Relaxed structures from a DFT study of an adlayer of Cp on Si-terminated Mo5Si3(110)

They can include metastable forms and reference structures, such as a clean host or a free molecule. Learned potentials proposed many of the starting structures, and made any amorphous part.

A slab (C5H5Mo30Si24), relaxed in rev-vdW-DF2 with the first 21 atoms held:
64
Lattice="10.0396 0 0 -0.743 10.012 0 0 0 25" pbc="T T F"
Si 9.141 0.834 6
Si 7.344 2.503 6
Si 5.547 4.172 6
Si 3.75 5.84 6
Si 1.953 7.509 6
Si 0.156 9.178 6
Mo 6.842 0.161 7.01
Mo 1.4 1.508 7.01
Mo 3.248 3.498 7.01
Mo 7.846 4.845 7.01
Mo -0.346 6.835 7.01
Mo 4.251 8.183 7.01
Si 4.121 0.834 7.129
Si 0.527 4.172 7.129
Si 6.973 7.509 7.129
Mo 8.93 2.409 8.058
Mo 5.758 2.597 8.058
Mo 5.335 5.746 8.058
Mo 2.164 5.935 8.058
Mo 1.741 9.083 8.058
Mo 8.61 9.272 8.058
Mo 5.012 0.018 9.412
Si 0.743 0.835 9.384
Si 7.478 0.849 9.395
Mo 3.237 1.648 9.415
Mo 1.411 3.356 9.436
Si 7.222 4.149 9.39
Si 3.892 4.158 9.379
Mo -0.351 4.992 9.439
Mo 7.851 6.689 9.425
Si 0.26 7.526 9.381
Si 3.63 7.509 9.368
Mo 6.099 8.336 9.424
Mo 5.352 5.778 10.724
Mo 2.146 5.909 10.728
Mo 1.768 9.091 10.714
Mo 8.949 2.44 10.815
Mo 5.74 2.576 10.785
Mo 8.582 9.254 10.79
Mo 1.498 1.523 11.697
Mo 3.247 3.498 11.733
Mo 7.869 4.931 11.721
Mo -0.341 6.824 11.737
Mo 4.245 8.173 11.717
Mo 6.802 0.131 11.774
Si 4.134 0.829 11.791
Si 6.972 7.529 11.829
Si 0.533 4.167 11.861
Si 5.562 4.246 12.75
Si 9.286 0.865 12.784
Si 7.333 2.628 12.807
Si 3.745 5.846 12.76
Si 1.965 7.505 12.758
Si 0.23 9.189 12.751
C 6.557 0.375 14.142
H 5.477 0.444 14.301
C 7.352 1.656 14.456
C 8.765 1.069 14.656
C 6.525 9.319 14.848
H 6.102 8.328 15.022
H 9.493 1.711 15.168
C 7.778 9.718 15.202
H 6.986 2.187 15.356
H 8.538 9.109 15.69

A slab (C5H5Mo30Si24), relaxed in rev-vdW-DF2 with the first 21 atoms held:
64
Lattice="10.0396 0 0 -0.743 10.012 0 0 0 25" pbc="T T F"
Si 9.141 0.834 6
Si 7.344 2.503 6
Si 5.547 4.172 6
Si 3.75 5.84 6
Si 1.953 7.509 6
Si 0.156 9.178 6
Mo 6.842 0.161 7.01
Mo 1.4 1.508 7.01
Mo 3.248 3.498 7.01
Mo 7.846 4.845 7.01
Mo -0.346 6.835 7.01
Mo 4.251 8.183 7.01
Si 4.121 0.834 7.129
Si 0.527 4.172 7.129
Si 6.973 7.509 7.129
Mo 8.93 2.409 8.058
Mo 5.758 2.597 8.058
Mo 5.335 5.746 8.058
Mo 2.164 5.935 8.058
Mo 1.741 9.083 8.058
Mo 8.61 9.272 8.058
Mo 5.01 0.027 9.43
Si 0.75 0.808 9.381
Si 7.497 0.824 9.382
Mo 3.236 1.652 9.42
Mo 1.408 3.35 9.42
Si 3.874 4.173 9.379
Si 7.232 4.161 9.38
Mo -0.344 4.998 9.43
Mo 7.85 6.687 9.429
Si 0.268 7.537 9.382
Si 3.614 7.52 9.38
Mo 6.088 8.323 9.429
Mo 8.934 2.445 10.742
Mo 5.744 2.583 10.737
Mo 5.351 5.762 10.73
Mo 2.151 5.918 10.736
Mo 1.777 9.09 10.742
Mo 8.582 9.242 10.842
Mo 6.773 0.152 11.709
Mo 1.44 1.55 11.686
Mo 3.239 3.488 11.733
Mo 7.853 4.862 11.732
Mo -0.349 6.766 11.709
Mo 4.268 8.191 11.732
Si 4.109 0.846 11.847
Si 0.539 4.16 11.847
Si 6.979 7.515 11.828
Si 9.155 0.891 12.788
Si 7.3 2.494 12.771
Si 5.547 4.182 12.76
Si 3.76 5.841 12.76
Si 1.947 7.464 12.77
Si 0.212 9.197 12.787
C 9.289 0.311 14.701
C -0.372 9.285 14.699
H 9.514 7.053 15.034
C 8.996 8.008 14.953
C 7.325 9.555 14.957
H 6.333 9.998 15.041
C 7.617 8.194 15.052
H 6.881 7.399 15.165
H 9.451 1.226 15.288
H 0.528 9.517 15.286

A slab (C5H5Mo30Si24), relaxed in rev-vdW-DF2 with the first 21 atoms held:
64
Lattice="10.0396 0 0 -0.743 10.012 0 0 0 25" pbc="T T F"
Si 9.141 0.834 6
Si 7.344 2.503 6
Si 5.547 4.172 6
Si 3.75 5.84 6
Si 1.953 7.509 6
Si 0.156 9.178 6
Mo 6.842 0.161 7.01
Mo 1.4 1.508 7.01
Mo 3.248 3.498 7.01
Mo 7.846 4.845 7.01
Mo -0.346 6.835 7.01
Mo 4.251 8.183 7.01
Si 4.121 0.834 7.129
Si 0.527 4.172 7.129
Si 6.973 7.509 7.129
Mo 8.93 2.409 8.058
Mo 5.758 2.597 8.058
Mo 5.335 5.746 8.058
Mo 2.164 5.935 8.058
Mo 1.741 9.083 8.058
Mo 8.61 9.272 8.058
Mo 5.006 0.018 9.433
Si 0.783 0.811 9.392
Si 7.474 0.83 9.379
Mo 3.241 1.656 9.433
Mo 1.409 3.355 9.401
Si 3.869 4.177 9.379
Si 7.222 4.174 9.375
Mo -0.355 4.996 9.418
Mo 7.86 6.69 9.418
Si 3.602 7.515 9.392
Mo 6.093 8.328 9.401
Si 0.271 7.5 9.486
Mo 8.939 2.432 10.715
Mo 5.743 2.58 10.717
Mo 5.358 5.757 10.715
Mo 2.121 5.939 10.778
Mo 1.761 9.105 10.811
Mo 8.617 9.229 10.778
Mo 6.848 0.155 11.734
Mo 1.442 1.648 11.716
Mo 3.242 3.503 11.734
Mo 4.388 8.234 11.716
Si 4.135 0.849 11.841
Si 0.548 4.172 11.774
Mo 7.841 4.841 11.758
Si 6.971 7.53 11.774
Mo 9.461 6.585 12.179
Si 9.17 0.916 12.724
Si 3.83 5.875 12.724
Si 7.337 2.495 12.758
Si 5.539 4.165 12.758
Si 2.171 7.569 12.766
Si 0.199 9.4 12.766
C 0.451 6.015 14.229
C 8.816 7.57 14.229
H 0.97 5.067 14.378
C 9.098 6.195 14.431
C 1.188 7.337 14.396
H 7.833 8.018 14.377
C 0.041 8.403 14.396
H 8.378 5.419 14.686
H 1.813 7.376 15.304
H 0.034 9.029 15.304

A slab (C5H5Mo30Si24), relaxed in rev-vdW-DF2 with the first 21 atoms held:
64
Lattice="10.0396 0 0 -0.743 10.012 0 0 0 25" pbc="T T F"
Si 9.141 0.834 6
Si 7.344 2.503 6
Si 5.547 4.172 6
Si 3.75 5.84 6
Si 1.953 7.509 6
Si 0.156 9.178 6
Mo 6.842 0.161 7.01
Mo 1.4 1.508 7.01
Mo 3.248 3.498 7.01
Mo 7.846 4.845 7.01
Mo -0.346 6.835 7.01
Mo 4.251 8.183 7.01
Si 4.121 0.834 7.129
Si 0.527 4.172 7.129
Si 6.973 7.509 7.129
Mo 8.93 2.409 8.058
Mo 5.758 2.597 8.058
Mo 5.335 5.746 8.058
Mo 2.164 5.935 8.058
Mo 1.741 9.083 8.058
Mo 8.61 9.272 8.058
Si 0.771 0.821 9.379
Si 7.455 0.818 9.39
Mo 3.244 1.651 9.415
Mo 1.42 3.351 9.419
Si 3.891 4.177 9.378
Si 7.223 4.171 9.363
Mo -0.344 4.983 9.417
Mo 7.869 6.683 9.418
Si 0.285 7.503 9.364
Si 3.631 7.509 9.363
Mo 5.013 0.004 9.453
Mo 6.104 8.31 9.574
Mo 8.943 2.403 10.688
Mo 5.776 2.594 10.734
Mo 5.384 5.811 10.743
Mo 2.181 5.928 10.712
Mo 1.739 9.072 10.723
Mo 8.537 9.234 10.756
Mo 1.415 1.509 11.715
Mo 3.251 3.491 11.713
Mo 7.886 4.824 11.696
Mo -0.307 6.806 11.704
Si 4.073 0.881 11.799
Si 0.546 4.162 11.83
Mo 4.144 8.233 11.792
Mo 6.783 0.251 11.889
Si 7.166 7.364 12.009
Si 9.185 0.863 12.73
Si 5.554 4.198 12.739
Si 0.134 9.171 12.734
Si 7.399 2.574 12.776
Si 3.748 5.815 12.753
Si 1.912 7.468 12.803
C 5.431 8.78 13.586
H 4.337 8.453 13.749
C 6.515 7.764 13.86
H 6.145 6.772 14.177
C 5.778 9.981 14.293
H 5.795 0.732 14.574
C 7.421 8.43 14.81
C 7 9.709 15.042
H 8.313 7.965 15.228
H 8.219 0.414 15.71

A slab (C10H10Mo30Si24), relaxed in rev-vdW-DF2 with the first 21 atoms held:
74
Lattice="10.0396 0 0 -0.743 10.012 0 0 0 25" pbc="T T F"
Si 9.141 0.834 6
Si 7.344 2.503 6
Si 5.547 4.172 6
Si 3.75 5.84 6
Si 1.953 7.509 6
Si 0.156 9.178 6
Mo 6.842 0.161 7.01
Mo 1.4 1.508 7.01
Mo 3.248 3.498 7.01
Mo 7.846 4.845 7.01
Mo -0.346 6.835 7.01
Mo 4.251 8.183 7.01
Si 4.121 0.834 7.129
Si 0.527 4.172 7.129
Si 6.973 7.509 7.129
Mo 8.93 2.409 8.058
Mo 5.758 2.597 8.058
Mo 5.335 5.746 8.058
Mo 2.164 5.935 8.058
Mo 1.741 9.083 8.058
Mo 8.61 9.272 8.058
Mo 5.01 0.023 9.421
Si 0.756 0.815 9.399
Si 7.492 0.834 9.398
Mo 3.243 1.654 9.431
Mo 1.41 3.356 9.431
Si 7.227 4.139 9.374
Si 3.874 4.172 9.383
Mo -0.347 4.998 9.421
Mo 7.862 6.692 9.399
Si 0.277 7.534 9.398
Si 3.593 7.513 9.374
Mo 6.092 8.336 9.399
Mo 5.358 5.77 10.704
Mo 8.961 2.435 10.81
Mo 5.741 2.563 10.79
Mo 2.131 5.915 10.79
Mo 1.765 9.117 10.81
Mo 8.587 9.248 10.837
Mo 1.489 1.603 11.714
Mo 3.248 3.497 11.738
Mo 7.846 4.934 11.673
Mo 4.34 8.19 11.673
Mo 6.825 0.131 11.787
Si 4.149 0.827 11.834
Si 0.518 4.198 11.834
Mo -0.375 6.816 11.787
Si 6.982 7.52 11.758
Si 9.273 0.908 12.812
Si 7.36 2.656 12.78
Si 5.57 4.249 12.75
Si 3.826 5.869 12.75
Si 2.105 7.536 12.78
Si 0.219 9.313 12.812
C 9.453 7.073 14.151
C 6.357 9.95 14.152
H 8.371 7.146 14.296
H 6.512 8.876 14.295
C 8.313 0.832 14.471
C 0.215 8.349 14.471
C 7.605 2.188 14.666
C 1.62 7.744 14.665
C 5.983 0.549 14.873
C 0.108 6.003 14.87
H -0.326 5.016 15.047
H 5.032 0.042 15.051
C 6.273 1.832 15.225
H 8.183 2.977 15.166
C 1.365 6.388 15.222
H 2.363 8.379 15.166
H 8.863 0.515 15.379
H -0.142 8.874 15.379
H 5.602 2.539 15.711
H 2.122 5.771 15.707

A slab (C10H10Mo30Si24), relaxed in rev-vdW-DF2 with the first 21 atoms held:
74
Lattice="10.0396 0 0 -0.743 10.012 0 0 0 25" pbc="T T F"
Si 9.141 0.834 6
Si 7.344 2.503 6
Si 5.547 4.172 6
Si 3.75 5.84 6
Si 1.953 7.509 6
Si 0.156 9.178 6
Mo 6.842 0.161 7.01
Mo 1.4 1.508 7.01
Mo 3.248 3.498 7.01
Mo 7.846 4.845 7.01
Mo -0.346 6.835 7.01
Mo 4.251 8.183 7.01
Si 4.121 0.834 7.129
Si 0.527 4.172 7.129
Si 6.973 7.509 7.129
Mo 8.93 2.409 8.058
Mo 5.758 2.597 8.058
Mo 5.335 5.746 8.058
Mo 2.164 5.935 8.058
Mo 1.741 9.083 8.058
Mo 8.61 9.272 8.058
Mo 5.011 0.019 9.41
Si 0.742 0.841 9.37
Si 7.458 0.859 9.404
Mo 3.247 1.658 9.404
Mo 1.422 3.358 9.407
Si 7.192 4.145 9.399
Si 3.899 4.178 9.402
Mo -0.355 4.991 9.415
Mo 7.851 6.689 9.428
Si 0.276 7.513 9.38
Si 3.639 7.478 9.379
Mo 6.098 8.334 9.427
Mo 1.775 9.111 10.705
Mo 8.948 2.433 10.796
Mo 5.366 5.773 10.83
Mo 2.145 5.918 10.783
Mo 8.586 9.241 10.782
Mo 5.72 2.577 10.855
Mo 1.492 1.513 11.665
Mo 7.93 4.933 11.7
Mo -0.338 6.827 11.733
Mo 4.274 8.282 11.69
Mo 6.824 0.138 11.8
Si 4.129 0.856 11.796
Mo 3.188 3.485 11.783
Si 0.528 4.173 11.778
Si 6.976 7.529 11.839
Si 1.987 7.594 12.743
Si 0.239 9.199 12.742
Si 9.305 0.854 12.76
Si 7.426 2.642 12.812
Si 5.66 4.231 12.835
Si 3.757 6.003 12.791
C 2.815 3.891 14.111
C 6.66 0.43 14.179
H 1.74 4.073 14.214
H 5.579 0.525 14.315
C 7.486 1.693 14.479
C 3.705 5.1 14.459
C 8.882 1.067 14.649
C 5.054 4.394 14.72
C 3.376 2.793 14.899
C 6.602 9.363 14.887
H 9.646 1.694 15.128
H 2.851 1.855 15.093
H 6.156 8.384 15.071
C 7.872 9.731 15.218
C 4.636 3.091 15.308
H 5.804 4.982 15.268
H 3.353 5.659 15.348
H 7.178 2.228 15.395
H 8.626 9.106 15.696
H 5.28 2.44 15.893

A slab (C10H10Mo30Si24), relaxed in rev-vdW-DF2 with the first 21 atoms held:
74
Lattice="10.0396 0 0 -0.743 10.012 0 0 0 25" pbc="T T F"
Si 9.141 0.834 6
Si 7.344 2.503 6
Si 5.547 4.172 6
Si 3.75 5.84 6
Si 1.953 7.509 6
Si 0.156 9.178 6
Mo 6.842 0.161 7.01
Mo 1.4 1.508 7.01
Mo 3.248 3.498 7.01
Mo 7.846 4.845 7.01
Mo -0.346 6.835 7.01
Mo 4.251 8.183 7.01
Si 4.121 0.834 7.129
Si 0.527 4.172 7.129
Si 6.973 7.509 7.129
Mo 8.93 2.409 8.058
Mo 5.758 2.597 8.058
Mo 5.335 5.746 8.058
Mo 2.164 5.935 8.058
Mo 1.741 9.083 8.058
Mo 8.61 9.272 8.058
Mo 5.007 0.026 9.421
Si 0.754 0.808 9.373
Si 7.479 0.838 9.381
Mo 3.243 1.661 9.408
Mo 1.421 3.353 9.4
Si 3.886 4.188 9.403
Si 7.199 4.16 9.384
Mo -0.344 4.996 9.409
Mo 7.853 6.687 9.43
Si 0.281 7.528 9.38
Si 3.614 7.495 9.391
Mo 6.088 8.325 9.433
Mo 8.947 2.436 10.724
Mo 1.776 9.105 10.737
Mo 5.73 2.576 10.801
Mo 5.35 5.773 10.832
Mo 2.143 5.914 10.799
Mo 8.588 9.246 10.854
Mo 6.794 0.157 11.711
Mo 1.424 1.529 11.676
Mo 7.942 4.87 11.687
Mo -0.337 6.783 11.706
Mo 4.282 8.274 11.712
Si 4.107 0.861 11.83
Mo 3.195 3.46 11.783
Si 0.544 4.156 11.792
Si 6.987 7.515 11.823
Si 9.17 0.903 12.811
Si 7.385 2.513 12.76
Si 5.699 4.206 12.796
Si 3.75 5.981 12.821
Si 1.963 7.55 12.767
Si 0.212 9.203 12.815
C 2.955 3.742 14.148
H 1.876 3.831 14.302
C 3.767 5.012 14.469
C 9.266 0.306 14.72
C 5.169 4.401 14.668
C -0.409 9.267 14.724
C 3.644 2.666 14.867
C 7.286 9.563 14.942
H 7.039 0.003 15.008
H 3.21 1.678 15.032
H 9.446 7.031 15.026
C 8.942 7.995 14.953
C 7.564 8.198 15.031
H 6.814 7.412 15.123
C 4.901 3.046 15.226
H 5.907 5.03 15.186
H 9.429 1.211 15.322
H 0.484 9.48 15.329
H 3.406 5.543 15.372
H 5.651 2.426 15.716

A slab (C10H10Mo30Si24), relaxed in rev-vdW-DF2 with the first 21 atoms held:
74
Lattice="10.0396 0 0 -0.743 10.012 0 0 0 25" pbc="T T F"
Si 9.141 0.834 6
Si 7.344 2.503 6
Si 5.547 4.172 6
Si 3.75 5.84 6
Si 1.953 7.509 6
Si 0.156 9.178 6
Mo 6.842 0.161 7.01
Mo 1.4 1.508 7.01
Mo 3.248 3.498 7.01
Mo 7.846 4.845 7.01
Mo -0.346 6.835 7.01
Mo 4.251 8.183 7.01
Si 4.121 0.834 7.129
Si 0.527 4.172 7.129
Si 6.973 7.509 7.129
Mo 8.93 2.409 8.058
Mo 5.758 2.597 8.058
Mo 5.335 5.746 8.058
Mo 2.164 5.935 8.058
Mo 1.741 9.083 8.058
Mo 8.61 9.272 8.058
Mo 5.008 0.013 9.405
Si 0.76 0.852 9.395
Si 7.461 0.871 9.385
Mo 1.415 3.348 9.443
Si 3.893 4.163 9.404
Si 7.208 4.153 9.404
Mo -0.368 4.984 9.396
Mo 7.852 6.682 9.412
Si 0.286 7.501 9.372
Si 3.634 7.496 9.382
Mo 6.094 8.331 9.412
Mo 3.231 1.659 9.453
Mo 2.156 5.893 10.733
Mo 1.74 9.11 10.742
Mo 8.603 9.253 10.719
Mo 8.949 2.409 10.793
Mo 5.72 2.595 10.84
Mo 5.355 5.761 10.779
Mo 6.838 0.075 11.696
Si 0.439 4.221 11.749
Mo -0.346 6.839 11.711
Mo 4.25 8.178 11.728
Si 4.189 0.766 11.765
Mo 7.853 4.898 11.782
Si 6.973 7.504 11.791
Mo 1.408 1.509 11.865
Mo 3.135 3.436 11.857
Si 3.695 5.843 12.746
Si 9.104 0.733 12.776
Si 7.348 2.395 12.8
Si 5.4 4.16 12.827
Si 1.942 7.5 12.75
Si 0.137 9.131 12.781
H 1.478 1.845 13.84
C 2.389 2.558 13.852
C 7.502 5.196 14.156
H 1.185 4.43 14.335
H 7.282 6.26 14.283
H 3.951 1.009 14.452
C 6.344 4.238 14.471
C 2.002 3.771 14.616
C 3.469 1.962 14.669
C 7.117 2.917 14.676
C 8.637 4.655 14.898
H 9.53 5.237 15.126
H 6.577 2.115 15.198
C 8.422 3.354 15.241
H 5.774 4.53 15.374
C 2.794 3.876 15.731
H 9.125 2.695 15.75
C 3.694 2.755 15.766
H 4.44 2.574 16.54
H 2.763 4.686 16.46

A slab (C15H15Mo30Si24), relaxed in rev-vdW-DF2 with the first 21 atoms held:
84
Lattice="10.0396 0 0 -0.743 10.012 0 0 0 25" pbc="T T F"
Si 9.141 0.834 6
Si 7.344 2.503 6
Si 5.547 4.172 6
Si 3.75 5.84 6
Si 1.953 7.509 6
Si 0.156 9.178 6
Mo 6.842 0.161 7.01
Mo 1.4 1.508 7.01
Mo 3.248 3.498 7.01
Mo 7.846 4.845 7.01
Mo -0.346 6.835 7.01
Mo 4.251 8.183 7.01
Si 4.121 0.834 7.129
Si 0.527 4.172 7.129
Si 6.973 7.509 7.129
Mo 8.93 2.409 8.058
Mo 5.758 2.597 8.058
Mo 5.335 5.746 8.058
Mo 2.164 5.935 8.058
Mo 1.741 9.083 8.058
Mo 8.61 9.272 8.058
Mo 5.002 0.005 9.393
Si 0.772 0.832 9.389
Si 7.458 0.871 9.374
Mo 3.23 1.656 9.446
Mo 1.413 3.343 9.446
Si 3.887 4.186 9.41
Si 7.199 4.165 9.406
Mo -0.365 4.989 9.393
Mo 7.854 6.681 9.4
Si 0.317 7.502 9.374
Si 3.621 7.488 9.406
Mo 6.082 8.327 9.4
Mo 8.592 9.253 10.715
Mo 8.947 2.414 10.793
Mo 5.715 2.582 10.824
Mo 5.356 5.769 10.839
Mo 2.152 5.89 10.824
Mo 1.746 9.101 10.793
Mo 6.846 0.086 11.673
Si 4.189 0.742 11.748
Si 0.43 4.232 11.748
Mo -0.421 6.834 11.673
Mo 1.38 1.486 11.843
Mo 3.133 3.374 11.837
Mo 7.841 4.88 11.797
Si 6.968 7.504 11.759
Mo 4.286 8.181 11.797
Si 9.084 0.729 12.783
Si 7.348 2.389 12.798
Si 5.401 4.085 12.815
Si 3.674 5.688 12.815
Si 1.839 7.504 12.798
Si 0.055 9.113 12.783
H 1.569 1.689 13.808
C 2.359 2.54 13.814
C 7.474 5.144 14.169
C 4.577 7.834 14.169
H 4.12 1.218 14.346
H 0.909 4.198 14.345
H 7.257 6.211 14.276
H 5.656 7.697 14.276
C 6.312 4.189 14.475
C 3.711 6.604 14.475
C 3.511 2.074 14.617
C 1.808 3.654 14.617
C 7.089 2.874 14.687
C 2.341 7.282 14.688
C 8.585 4.619 14.955
C 3.971 8.903 14.955
H 6.545 2.062 15.189
H 9.463 5.213 15.212
H 1.572 6.679 15.189
H 4.498 9.822 15.213
C 8.373 3.316 15.291
C 2.687 8.595 15.291
H 5.738 4.477 15.376
H 4.04 6.053 15.377
H 9.068 2.662 15.817
C 3.61 2.83 15.756
C 2.554 3.81 15.756
H 1.983 9.24 15.818
H 4.37 2.725 16.531
H 2.392 4.56 16.53

A slab (C15H15Mo30Si24), relaxed in rev-vdW-DF2 with the first 21 atoms held:
84
Lattice="10.0396 0 0 -0.743 10.012 0 0 0 25" pbc="T T F"
Si 9.141 0.834 6
Si 7.344 2.503 6
Si 5.547 4.172 6
Si 3.75 5.84 6
Si 1.953 7.509 6
Si 0.156 9.178 6
Mo 6.842 0.161 7.01
Mo 1.4 1.508 7.01
Mo 3.248 3.498 7.01
Mo 7.846 4.845 7.01
Mo -0.346 6.835 7.01
Mo 4.251 8.183 7.01
Si 4.121 0.834 7.129
Si 0.527 4.172 7.129
Si 6.973 7.509 7.129
Mo 8.93 2.409 8.058
Mo 5.758 2.597 8.058
Mo 5.335 5.746 8.058
Mo 2.164 5.935 8.058
Mo 1.741 9.083 8.058
Mo 8.61 9.272 8.058
Mo 5 0.006 9.386
Si 0.78 0.834 9.392
Si 7.471 0.864 9.374
Mo 3.236 1.659 9.447
Si 3.881 4.179 9.403
Si 7.2 4.156 9.388
Mo -0.36 4.996 9.398
Mo 7.852 6.685 9.406
Si 0.318 7.504 9.386
Si 3.605 7.502 9.405
Mo 6.086 8.33 9.403
Mo 1.414 3.349 9.459
Mo 8.598 9.251 10.704
Mo 8.949 2.425 10.816
Mo 5.721 2.578 10.792
Mo 5.345 5.776 10.774
Mo 2.163 5.903 10.847
Mo 1.74 9.108 10.8
Mo 6.847 0.13 11.688
Mo 7.829 4.874 11.718
Mo -0.43 6.824 11.694
Si 4.187 0.748 11.754
Mo 1.411 1.515 11.847
Mo 3.189 3.386 11.843
Si 0.439 4.244 11.759
Si 6.972 7.509 11.789
Mo 4.315 8.203 11.783
Si 9.097 0.746 12.738
Si 5.551 4.177 12.732
Si 3.739 5.691 12.829
Si 1.853 7.513 12.806
Si 0.064 9.129 12.78
Si 7.328 2.481 12.869
H 1.543 1.775 13.826
C 2.35 2.606 13.84
C 4.647 7.858 14.153
H 5.724 7.701 14.272
H 4.084 1.258 14.386
H 0.921 4.303 14.364
C 3.769 6.64 14.467
C 3.497 2.134 14.644
C 1.824 3.749 14.62
C 2.401 7.322 14.682
C 7.324 2.457 14.848
C 4.042 8.944 14.919
H 6.25 2.3 15.058
H 7.444 4.709 15.194
H 1.64 6.729 15.206
H 4.569 9.869 15.157
H 8.058 0.342 15.318
C 2.758 8.646 15.262
C 8.229 1.414 15.403
C 7.872 3.728 15.393
H 4.104 6.088 15.367
C 2.595 3.922 15.742
C 3.635 2.929 15.754
H 2.057 9.303 15.777
C 9.218 2.027 16.126
C 8.992 3.457 16.121
H 4.409 2.841 16.517
H 2.459 4.695 16.498
H 0.005 1.527 16.632
H 9.629 4.188 16.615

A slab (C15H15Mo30Si24), relaxed in rev-vdW-DF2 with the first 21 atoms held:
84
Lattice="10.0396 0 0 -0.743 10.012 0 0 0 25" pbc="T T F"
Si 9.141 0.834 6
Si 7.344 2.503 6
Si 5.547 4.172 6
Si 3.75 5.84 6
Si 1.953 7.509 6
Si 0.156 9.178 6
Mo 6.842 0.161 7.01
Mo 1.4 1.508 7.01
Mo 3.248 3.498 7.01
Mo 7.846 4.845 7.01
Mo -0.346 6.835 7.01
Mo 4.251 8.183 7.01
Si 4.121 0.834 7.129
Si 0.527 4.172 7.129
Si 6.973 7.509 7.129
Mo 8.93 2.409 8.058
Mo 5.758 2.597 8.058
Mo 5.335 5.746 8.058
Mo 2.164 5.935 8.058
Mo 1.741 9.083 8.058
Mo 8.61 9.272 8.058
Mo 5.008 0.019 9.404
Si 0.756 0.806 9.384
Si 7.464 0.853 9.406
Mo 3.242 1.66 9.404
Mo 1.414 3.357 9.404
Si 7.201 4.142 9.384
Si 3.87 4.19 9.405
Mo -0.353 4.997 9.405
Mo 7.859 6.694 9.404
Si 0.276 7.528 9.406
Si 3.607 7.481 9.384
Mo 6.094 8.334 9.405
Mo 8.964 2.433 10.796
Mo 5.717 2.576 10.839
Mo 5.369 5.77 10.796
Mo 2.123 5.913 10.839
Mo 1.774 9.108 10.796
Mo 8.569 9.25 10.839
Mo 1.471 1.612 11.659
Mo 7.917 4.95 11.659
Mo 4.323 8.286 11.659
Mo 6.797 0.159 11.802
Si 4.108 0.868 11.786
Mo 3.203 3.497 11.801
Si 0.514 4.205 11.786
Mo -0.391 6.835 11.802
Si 6.96 7.542 11.787
Si 9.267 0.89 12.81
Si 7.449 2.689 12.77
Si 5.673 4.227 12.81
Si 3.855 6.027 12.77
Si 2.08 7.565 12.81
Si 0.261 9.364 12.77
C 6.499 0.632 14.131
C 2.905 3.967 14.131
C 9.352 7.307 14.132
H 5.429 0.851 14.199
H 1.835 4.185 14.199
H 8.282 7.524 14.2
C 7.426 1.819 14.453
C 3.831 5.155 14.454
C 0.238 8.494 14.454
C 8.748 1.072 14.715
C 5.154 4.409 14.715
C 1.56 7.748 14.715
C 3.416 2.884 14.965
C -0.176 6.223 14.965
C 6.267 9.56 14.965
H 9.53 1.65 15.229
H 2.853 1.977 15.197
H 5.935 4.987 15.229
H 9.3 5.316 15.197
H 2.342 8.326 15.229
H 5.703 8.653 15.196
H 7.13 2.392 15.349
H 3.535 5.727 15.349
H -0.058 9.067 15.35
C 4.686 3.154 15.367
C 1.093 6.493 15.367
C 7.537 9.829 15.367
H 5.3 2.51 15.992
H 1.706 5.849 15.992
H 8.15 9.185 15.992

A slab (C20H20Mo30Si24), relaxed in rev-vdW-DF2 with the first 21 atoms held:
94
Lattice="10.0396 0 0 -0.743 10.012 0 0 0 25" pbc="T T F"
Si 9.141 0.834 6
Si 7.344 2.503 6
Si 5.547 4.172 6
Si 3.75 5.84 6
Si 1.953 7.509 6
Si 0.156 9.178 6
Mo 6.842 0.161 7.01
Mo 1.4 1.508 7.01
Mo 3.248 3.498 7.01
Mo 7.846 4.845 7.01
Mo -0.346 6.835 7.01
Mo 4.251 8.183 7.01
Si 4.121 0.834 7.129
Si 0.527 4.172 7.129
Si 6.973 7.509 7.129
Mo 8.93 2.409 8.058
Mo 5.758 2.597 8.058
Mo 5.335 5.746 8.058
Mo 2.164 5.935 8.058
Mo 1.741 9.083 8.058
Mo 8.61 9.272 8.058
Mo 5.013 0.018 9.386
Si 0.76 0.83 9.394
Si 7.481 0.88 9.381
Mo 3.225 1.655 9.445
Mo 1.415 3.345 9.441
Si 3.891 4.18 9.406
Si 7.21 4.155 9.407
Mo -0.366 4.982 9.396
Mo 7.854 6.682 9.394
Si 0.295 7.515 9.375
Si 3.626 7.491 9.398
Mo 6.081 8.329 9.385
Mo 5.718 2.583 10.823
Mo 5.351 5.771 10.827
Mo 2.147 5.893 10.813
Mo 1.771 9.094 10.763
Mo 8.579 9.266 10.757
Mo 8.956 2.424 10.86
Mo 6.827 0.112 11.666
Si 0.435 4.228 11.748
Mo -0.412 6.825 11.671
Si 6.958 7.526 11.73
Si 4.184 0.747 11.751
Mo 1.391 1.468 11.841
Mo 3.124 3.375 11.825
Mo 7.841 4.905 11.79
Mo 4.304 8.186 11.782
Si 0.131 9.114 12.716
Si 7.316 2.407 12.826
Si 5.384 4.103 12.792
Si 3.649 5.682 12.805
Si 1.848 7.504 12.788
Si 9.085 0.695 12.925
H 1.607 1.646 13.788
C 2.353 2.542 13.806
C 7.434 5.238 14.112
C 4.597 7.762 14.121
H 7.197 6.301 14.187
H 5.66 7.548 14.213
H 0.826 4.141 14.323
H 4.148 1.277 14.374
C 6.279 4.282 14.445
C 3.683 6.584 14.472
C 3.505 2.115 14.631
C 1.746 3.632 14.6
C 7.066 2.989 14.726
C 2.352 7.332 14.677
H 7.223 8.333 14.699
C 9.002 0.338 14.878
C 4.061 8.886 14.878
C 8.528 4.773 14.956
H 4.63 9.794 15.083
H 8.109 0.91 15.178
H 9.397 5.385 15.203
H 1.557 6.787 15.204
C 2.768 8.65 15.23
C 8.023 8.904 15.159
H 6.5 2.212 15.26
H 5.7 4.595 15.336
C 8.314 3.493 15.36
H 3.999 6.037 15.38
C 2.472 3.821 15.748
H 2.093 9.356 15.706
C 0.126 0.671 15.754
H 0.595 1.652 15.824
C 3.562 2.88 15.768
H 8.983 2.898 15.976
C 8.902 8.474 16.103
H 2.272 4.569 16.517
H 8.943 7.471 16.529
C -0.277 9.582 16.476
H 4.315 2.806 16.553
H 0.509 9.533 17.23
